Relaxed surfaces of ScTi2N2 (R-3m)

Miller indices refer to the conventional cell with roughly a = 3.1 Å, c = 21.5 Å. A slab's termination, or an adsorbate's site, needn't be the most stable one. Unless it was free, the lattice is the bulk crystal's, which may come from another functional.

A (0001) slab with OH added as an adsorbate (HN6OSc3Ti6), relaxed in RPBE with the first 9 atoms held:
17
Lattice="0 5.3678 0 -4.6486 2.6839 0 0 0 19.8557" pbc="T T F"
Ti 0 0 6.265
Ti -1.55 2.684 6.265
Ti -3.099 5.368 6.265
N -1.55 0.895 7.25
N -3.099 3.579 7.25
N 0 3.579 7.25
Sc -3.099 1.789 8.678
Sc 0 1.789 8.678
Sc -1.55 4.473 8.678
N 0 0.007 10.07
N -1.543 2.68 10.07
N -3.105 5.364 10.07
Ti -1.533 0.904 11.101
Ti -3.115 3.588 11.101
Ti 0 3.56 11.101
O 0 1.789 12.384
H 0 1.789 13.349

A (0001) slab with OH added as an adsorbate (HN6OSc3Ti6), relaxed in RPBE with the first 9 atoms held:
17
Lattice="0 5.3678 0 -4.6486 2.6839 0 0 0 19.8557" pbc="T T F"
Ti 0 0 6.265
Ti -1.55 2.684 6.265
Ti -3.099 5.368 6.265
N -1.55 0.895 7.25
N -3.099 3.579 7.25
N 0 3.579 7.25
Sc -3.099 1.789 8.678
Sc 0 1.789 8.678
Sc -1.55 4.473 8.678
N -0.001 5.367 9.969
N -1.549 2.684 10.133
N -3.099 5.368 10.133
Ti -1.495 0.863 11.103
Ti -3.153 3.548 11.103
Ti 0 3.641 11.104
O -0.002 5.367 12.441
H -0.003 5.367 13.409
